Relaxed structures: Im-3m Fe(110) on Pm-3m FeCo(110)

2 cells of Fe(110) on 1 of FeCo(110), with [001] along [001]; the film is strained by −0.9% and −0.9% in the plane and +1.0% along its normal. The learned potential PET-MAD placed the film on the substrate, for up to three pairs of terminations. DFT then relaxed up to 6 Å on each side of the interface, with the rest of the substrate held and the rest of the film rigid, and the same atoms of each slab alone.

The slab of Pm-3m FeCo(110) alone (6 Co and 6 Fe atoms), relaxed in r2SCAN+rVV10:
12
Lattice="2.8279 0 0 0 3.9993 0 0 0 23.04" pbc="T T F"
Co 1.414 0 6.521
Fe 0 2 6.521
Fe 0 0 8.52
Co 1.414 2 8.52
Co 1.414 0 10.52
Fe 0 2 10.52
Fe 0 0 12.513
Co 1.414 2 12.508
Co 1.414 0.002 14.505
Fe 0 2.002 14.527
Co 1.414 2.002 16.409
Fe 0 0.002 16.52

The strained slab of Im-3m Fe(110) alone (12 Fe atoms), relaxed in r2SCAN+rVV10:
12
Lattice="2.8279 0 0 0 3.9993 0 0 0 24" pbc="T T F"
Fe 1.411 0.007 6.909
Fe 2.825 2.007 6.909
Fe 2.825 0.007 8.931
Fe 1.411 2.007 8.931
Fe 1.411 0.007 10.973
Fe 2.825 2.007 10.973
Fe 2.825 0.007 13.02
Fe 1.411 2.007 13.02
Fe 1.411 0.007 15.06
Fe 2.825 2.007 15.06
Fe 2.825 0.007 17.099
Fe 1.411 2.007 17.099
